Relaxed point defects in SnCl2 (Pnma)

Each is one defect in a periodic cell, named by the atoms that it adds and removes. Nearby atoms may have rearranged, and its site needn't be the most stable one. Unless it was free, the lattice is the bulk crystal's, which may come from another functional.

One interstitial H atom (Cl32HSn16, charge +1), loosely relaxed in r2SCAN+rVV10:
49
Lattice="-7.8285 -8.6302 0 7.8285 -8.6302 0 -7.8285 0 9.3058" pbc="T T T"
Sn -5.994 -7.581 0.644
Cl -2.855 -11.909 0.724
Cl 5.056 -7.544 0.748
Sn 1.627 -3.35 0.741
Cl -2.925 -3.179 0.675
Sn 1.622 -11.734 0.783
Cl -2.826 -7.603 0.802
Sn 2.421 -7.521 1.019
Cl -0.183 -13.994 1.393
Cl -0.233 -9.773 1.396
Cl -0.278 -5.31 1.437
Cl -0.232 -1.161 1.379
Cl -4.131 -14.086 3.229
Cl 3.655 -9.663 3.171
Cl -4.035 -5.425 3.197
Cl -3.982 -9.812 3.293
Cl -6.694 -11.859 3.938
Cl 1.125 -11.927 3.93
Cl -6.641 -7.646 3.912
Sn -1.996 -3.249 3.925
Sn -2.158 -11.781 3.995
Sn -9.944 -7.607 3.971
Sn -2.075 -7.503 3.97
Cl 1.05 -7.543 4.003
Sn 2.098 -9.751 5.332
Sn -5.724 -9.691 5.348
Sn -5.573 -5.381 5.297
Sn -5.709 -14.069 5.367
Cl -8.97 -9.75 5.381
Cl -1.114 -9.751 5.36
Cl -1.121 -5.326 5.382
Cl -8.902 -5.568 5.452
Cl -11.599 -7.61 6.042
Cl -3.764 -3.239 6.01
Cl -3.687 -11.941 6.129
Cl -3.692 -7.553 6.065
H -8.201 -6.776 6.703
Cl -7.675 -7.573 7.645
Cl -7.689 -11.901 7.889
Cl 0.134 -7.58 7.883
Cl -7.731 -3.228 7.878
Sn -1.73 -9.775 8.519
Cl -5.046 -14.096 8.601
Sn -9.545 -13.939 8.576
Cl -12.886 -9.727 8.575
Cl -5.155 -9.566 8.64
Cl -5.103 -5.472 8.609
Sn -9.868 -9.779 8.679
Sn -9.919 -5.314 8.749

One interstitial H atom (Cl32HSn16, charge -1), loosely relaxed in r2SCAN+rVV10:
49
Lattice="-7.8285 -8.6302 0 7.8285 -8.6302 0 -7.8285 0 9.3058" pbc="T T T"
Sn 1.696 -11.994 0.581
Sn 1.719 -7.456 0.583
Cl 4.885 -7.522 0.702
Cl -2.966 -3.262 0.694
Cl -3.123 -11.661 0.792
Cl -3.129 -7.76 0.806
Sn -5.861 -11.461 0.952
Sn -5.871 -7.979 0.953
Cl -0.441 -1.086 1.384
Cl -0.421 -13.888 1.467
Cl -0.358 -9.711 1.476
Cl -0.446 -5.523 1.492
H -5.473 -9.74 1.679
Cl 3.838 -9.704 3.134
Cl -3.939 -13.956 3.246
Cl -3.926 -5.454 3.243
Cl -3.718 -9.701 3.609
Cl 1.24 -11.93 3.882
Cl -6.517 -11.705 3.9
Cl -6.523 -7.701 3.895
Sn -9.87 -7.544 3.891
Cl 1.235 -7.479 3.901
Sn -2.024 -3.202 3.876
Sn -1.86 -11.917 3.98
Sn -1.856 -7.459 3.955
Sn 2.125 -9.705 5.165
Cl -8.949 -9.703 5.326
Cl -8.785 -5.508 5.32
Cl -0.962 -5.268 5.312
Sn -5.484 -13.982 5.402
Sn -5.58 -9.691 5.428
Cl -0.867 -9.713 5.388
Sn -5.472 -5.406 5.4
Cl -11.517 -7.477 6.005
Cl -3.684 -3.298 5.997
Cl -3.522 -11.967 6.144
Cl -3.523 -7.442 6.129
Cl -7.785 -11.788 7.874
Cl -7.781 -7.623 7.888
Cl -0.187 -7.481 7.89
Cl -8.014 -3.316 7.902
Cl -13.273 -9.72 8.255
Cl -5.22 -13.995 8.465
Sn -1.897 -9.704 8.486
Cl -5.186 -5.454 8.472
Sn -9.711 -14.185 8.606
Cl -5.121 -9.698 8.61
Sn -9.715 -5.231 8.622
Sn -9.706 -9.7 8.67

One interstitial H atom (Cl32HSn16, atomic moments summing to 0.7 μB), loosely relaxed in r2SCAN+rVV10:
49
Lattice="-7.8285 -8.6302 0 7.8285 -8.6302 0 -7.8285 0 9.3058" pbc="T T T"
Sn 1.634 -11.96 0.635
Cl -3.066 -11.655 0.699
Sn -5.852 -7.86 0.705
Cl -3.068 -7.747 0.697
Sn 1.644 -7.503 0.671
Cl 4.769 -7.427 0.709
Cl -3.063 -3.356 0.74
Sn 2.048 -2.91 0.688
Cl -0.292 -9.708 1.376
Cl -0.43 -13.901 1.467
H -5.768 -9.782 1.496
Cl -0.445 -5.547 1.529
Cl -0.673 -1.047 1.651
Cl 3.935 -9.69 3.11
Cl -3.929 -13.944 3.246
Cl -3.9 -5.496 3.247
Cl -3.834 -9.698 3.46
Cl 1.287 -11.934 3.801
Cl 1.269 -7.501 3.85
Cl -6.541 -11.826 3.856
Cl -6.544 -7.573 3.877
Sn -9.776 -7.524 3.866
Sn -1.916 -3.191 3.854
Sn -1.887 -7.505 4.05
Sn -1.889 -11.869 4.063
Sn 2.258 -9.726 5.112
Sn -5.507 -14.008 5.307
Cl -8.839 -9.695 5.298
Sn -5.608 -9.713 5.339
Sn -5.49 -5.406 5.291
Cl -8.774 -5.372 5.404
Cl -0.942 -5.387 5.38
Cl -0.897 -9.74 5.472
Cl -11.458 -7.527 5.975
Cl -3.619 -3.241 5.957
Cl -3.601 -11.896 6.16
Cl -3.579 -7.507 6.167
Cl -7.772 -11.87 7.846
Cl -7.76 -7.538 7.872
Cl -13.049 -9.71 8.139
Cl -0.103 -7.606 8.126
Cl -7.906 -3.184 8.213
Sn -9.638 -9.68 8.504
Cl -5.254 -14.217 8.598
Sn -9.697 -14.142 8.609
Cl -5.185 -9.711 8.638
Cl -5.247 -5.206 8.644
Sn -9.697 -5.287 8.675
Sn -2.043 -9.7 8.759
